Relaxed surfaces of MgZr3N4 (I4/mmm)

Miller indices refer to the conventional cell with roughly a = 4.6 Å, c = 9.2 Å. A slab's termination, or an adsorbate's site, needn't be the most stable one. Unless it was free, the lattice is the bulk crystal's, which may come from another functional.

A (001) slab with N2Zr2 beyond the crystal's formula (Mg2N10Zr8), relaxed in r2SCAN:
20
Lattice="4.5296 0 0 0 4.5296 0 0 0 24.1653" pbc="T T F"
N 0 0 7.478
N 2.265 2.265 7.551
Zr 2.265 0 7.673
Zr 0 2.265 7.673
Zr 0 0 9.813
N 2.265 0 9.803
N 0 2.265 9.803
Mg 2.265 2.265 9.841
N 2.265 2.265 12.014
Zr 2.265 0 12.083
Zr 0 2.265 12.083
N 0 0 12.151
Mg 0 0 14.324
N 2.265 0 14.363
N 0 2.265 14.363
Zr 2.265 2.265 14.353
Zr 2.265 0 16.493
Zr 0 2.265 16.493
N 0 0 16.614
N 2.265 2.265 16.687

A (001) slab with MgN2Zr beyond the crystal's formula (Mg3N10Zr7), relaxed in r2SCAN:
20
Lattice="4.5296 0 0 0 4.5296 0 0 0 24.1025" pbc="T T F"
Zr 0 0 7.536
N 2.265 0 7.526
N 0 2.265 7.526
Mg 2.265 2.265 7.54
N 0 0 9.695
Zr 2.265 0 9.785
Zr 0 2.265 9.785
N 2.265 2.265 9.751
Mg 0 0 12.051
N 2.265 0 12.051
N 0 2.265 12.051
Zr 2.265 2.265 12.051
Zr 2.265 0 14.317
Zr 0 2.265 14.317
N 0 0 14.407
N 2.265 2.265 14.351
Zr 0 0 16.566
N 2.265 0 16.576
N 0 2.265 16.576
Mg 2.265 2.265 16.562

A (001) slab with N12Zr10 beyond the crystal's formula (Mg2N20Zr16), relaxed in r2SCAN:
38
Lattice="6.4059 0 0 0 6.4059 0 0 0 24.1653" pbc="T T F"
N 0 3.203 7.345
N 3.203 0 7.464
N 0 0 7.581
N 3.203 3.203 7.598
Zr 1.587 1.62 7.699
Zr 4.819 1.62 7.699
Zr 1.587 4.786 7.699
Zr 4.819 4.786 7.699
Zr 0 0 9.83
Mg 3.203 0 9.845
N 1.659 1.543 9.784
N 4.747 1.543 9.784
N 1.659 4.863 9.784
N 4.747 4.863 9.784
Zr 3.203 3.203 9.86
N 0 0 12.034
N 3.203 0 12.065
Zr 1.568 1.601 12.083
Zr 4.838 1.601 12.083
N 0 3.203 12.131
N 3.203 3.203 12.101
Zr 1.568 4.804 12.083
Zr 4.838 4.804 12.083
Zr 3.203 0 14.305
Zr 0 3.203 14.335
Mg 3.203 3.203 14.32
N 1.659 1.66 14.381
N 4.747 1.66 14.381
N 1.659 4.746 14.381
N 4.747 4.746 14.381
Zr 1.587 1.583 16.466
Zr 4.819 1.583 16.466
Zr 1.587 4.823 16.466
Zr 4.819 4.823 16.466
N 3.203 0 16.567
N 0 3.203 16.585
N 3.203 3.203 16.701
N 0 0 16.821
